Relaxed surfaces of Cs2HgMgBr6 (Fm-3m)

Miller indices refer to the conventional cell with roughly a = 10.9 Å. A slab's termination, or an adsorbate's site, needn't be the most stable one. Unless it was free, the lattice is the bulk crystal's, which may come from another functional.

A (210) slab (30 Br, 10 Cs, 5 Hg and 5 Mg atoms), relaxed in r2SCAN+rVV10 with the first 14 atoms held:
50
Lattice="10.9015 0 0 -5.4507 12.1882 0 0 0 28.6241" pbc="T T F"
Br 5.451 4.819 13.065
Br 0 4.931 13.121
Cs -2.725 10.969 13.093
Cs 2.725 10.969 13.093
Br 5.451 1.247 14.256
Br -2.663 7.313 14.312
Mg 0 7.313 14.312
Br 2.663 7.313 14.312
Hg 5.451 7.313 14.312
Br 0 1.191 14.368
Cs 2.725 3.656 15.531
Cs 8.176 3.656 15.531
Br 0 9.695 15.503
Br 5.451 9.806 15.559
Br -0.016 7.045 8.143
Cs 2.631 1.01 8.411
Br 3.35 8.931 8.524
Br -3.174 9.458 8.607
Hg 0.199 9.318 9.049
Br 5.239 4.029 9.07
Mg 5.452 9.634 9.55
Br 0.105 3.376 9.731
Br 0.332 11.704 9.653
Cs -2.563 5.984 10.628
Br 5.375 11.899 10.567
Cs 2.583 6.041 10.724
Mg 5.469 2.982 11.277
Br 7.799 2.191 11.647
Br 3.157 2.091 11.727
Br 5.551 8.285 11.707
Br -0.02 8.543 11.949
Hg -0.038 2.279 12.036
Hg 5.489 0.159 16.588
Br 0.02 6.083 16.675
Br 2.294 0.347 16.897
Br 5.35 6.341 16.917
Br 8.554 0.247 16.977
Mg 5.433 11.643 17.347
Cs -2.583 8.584 17.9
Cs 2.563 8.642 17.996
Br 5.527 2.727 18.057
Br -0.105 11.25 18.893
Br -0.332 2.922 18.971
Mg 5.45 4.991 19.074
Hg -0.199 5.307 19.575
Br 5.662 10.597 19.554
Br 3.174 5.168 20.017
Br 7.551 5.695 20.1
Cs 2.819 1.428 20.213
Br 0.016 7.581 20.481

A (210) slab (30 Br, 10 Cs, 5 Hg and 5 Mg atoms), relaxed in r2SCAN+rVV10 with the first 20 atoms held:
50
Lattice="10.9015 0 0 -5.4507 12.1882 0 0 0 29.7033" pbc="T T F"
Br 0 1.247 12.954
Br -2.788 7.313 13.009
Hg 0 7.313 13.009
Br 2.788 7.313 13.009
Mg 5.451 7.313 13.009
Br 5.451 1.191 13.065
Cs 2.725 3.656 14.228
Cs 8.176 3.656 14.228
Br 5.451 9.695 14.2
Br 0 9.806 14.256
Hg 0 0 15.447
Br 2.788 0 15.447
Mg 5.451 0 15.447
Br 8.114 0 15.447
Br 5.451 6.122 15.391
Br 0 6.066 15.503
Br 5.451 2.382 16.638
Br 0 2.494 16.694
Cs -2.725 8.532 16.666
Cs 2.725 8.532 16.666
Br 0 3.952 8.235
Br 0 0.125 9.484
Cs -2.629 6.025 9.67
Cs 2.629 6.025 9.67
Br 3.039 2.182 9.881
Br 7.863 2.182 9.881
Mg 0 2.464 10.252
Hg 5.451 2.401 10.554
Br 0 8.446 10.558
Br 5.451 8.373 10.622
Br 0 4.571 11.844
Cs -2.883 10.924 11.822
Cs 2.883 10.924 11.822
Br 5.451 4.881 11.86
Br 0 11.085 17.84
Hg 5.451 4.999 17.937
Br 5.451 10.799 17.893
Mg 0 4.805 18.074
Br 2.943 4.843 18.325
Br 7.958 4.843 18.325
Br 0 7.246 18.832
Cs 2.546 1.16 19.084
Cs 8.356 1.16 19.084
Br 5.451 7.472 19.76
Br 0 3.549 20.196
Hg 0 9.58 20.346
Mg 5.451 9.85 20.267
Br -2.414 10.048 20.86
Br 2.414 10.048 20.86
Br 5.451 11.858 21.594

A (211) slab (30 Br, 10 Cs, 5 Hg and 5 Mg atoms), relaxed in r2SCAN+rVV10 with the first 14 atoms held:
50
Lattice="7.7085 0 0 0 18.8819 0 0 0 27.5573" pbc="T T F"
Br 1.971 4.684 12.641
Br 5.737 4.684 12.641
Br 1.883 14.197 12.692
Br 5.826 14.197 12.692
Br 3.854 1.61 13.728
Cs 0 1.573 13.779
Hg 0 6.294 13.779
Cs 0 11.014 13.779
Br 3.854 10.978 13.83
Mg 0 15.735 13.779
Br 1.971 7.904 14.917
Br 5.737 7.904 14.917
Br 1.883 17.272 14.866
Br 5.826 17.272 14.866
Br 7.177 7.94 7.65
Br 6.028 17.272 8.088
Hg 7.508 -0.001 9.215
Cs 7.53 4.784 9.29
Br 3.662 5.061 9.266
Mg 0.038 9.384 9.481
Br 3.83 13.993 9.477
Cs 7.685 14.112 9.574
Br 1.671 1.567 9.674
Br 2.16 10.616 9.77
Br 5.372 1.691 10.432
Br 6.03 10.92 10.411
Mg 3.887 3.578 11.225
Br 0.141 7.777 11.505
Cs 3.949 7.936 11.569
Hg 3.772 12.435 11.565
Cs 3.949 17.225 11.626
Br 0.127 17.306 11.612
Br 0.127 14.163 15.945
Cs 3.949 14.245 15.931
Hg 3.772 0.153 15.992
Cs 3.949 4.652 15.989
Br 0.141 4.811 16.052
Mg 3.887 9.01 16.332
Br 6.03 1.668 17.147
Br 5.372 10.897 17.126
Br 2.16 1.972 17.788
Br 1.671 11.021 17.883
Cs 7.685 17.358 17.983
Mg 0.038 3.204 18.076
Br 3.83 17.477 18.08
Br 3.662 7.527 18.291
Cs 7.53 7.804 18.267
Hg 7.508 12.589 18.342
Br 6.028 14.198 19.47
Br 7.177 4.648 19.907

A (311) slab (24 Br, 8 Cs, 4 Hg and 4 Mg atoms), relaxed in r2SCAN+rVV10 with the first 14 atoms held:
40
Lattice="7.7085 0 0 -3.8543 12.7831 0 0 0 29.5277" pbc="T T F"
Cs 0 2.324 13.139
Br 3.854 2.351 13.083
Br -1.971 8.756 13.158
Br 1.971 8.756 13.158
Mg 3.854 10.459 13.961
Br 0 5.784 14.839
Cs 3.854 5.811 14.783
Br -1.971 12.162 14.764
Br 1.971 12.162 14.764
Hg 3.854 1.162 15.604
Br 1.883 2.945 16.445
Br 5.826 2.945 16.445
Cs 0 9.297 16.426
Br 3.854 9.323 16.37
Br 2.157 10.81 8.122
Br 3.781 4.758 8.183
Cs -0.129 4.549 8.451
Hg 3.705 12.581 8.845
Br 1.796 1.33 8.908
Br 5.526 1.723 9.822
Br 0.012 7.941 9.947
Cs 3.796 7.988 10.11
Mg 3.96 3.642 10.448
Br 1.878 4.81 11.397
Cs 0.061 11.567 11.533
Br 5.669 5.123 11.592
Br 3.947 11.619 11.594
Hg 0.033 6.89 12.394
Mg -0.02 4.215 17.727
Cs 3.735 12.624 17.979
Br -0.166 12.647 18.148
Br 2.799 5.997 18.37
Br -1.022 6.438 18.415
Hg 4.258 7.995 18.863
Br 1.626 9.547 19.685
Br 0.126 2.959 19.865
Cs 3.993 2.984 19.99
Br -2.424 9.917 20.235
Mg -0.118 11.143 20.258
Br -0.23 12.776 22.011
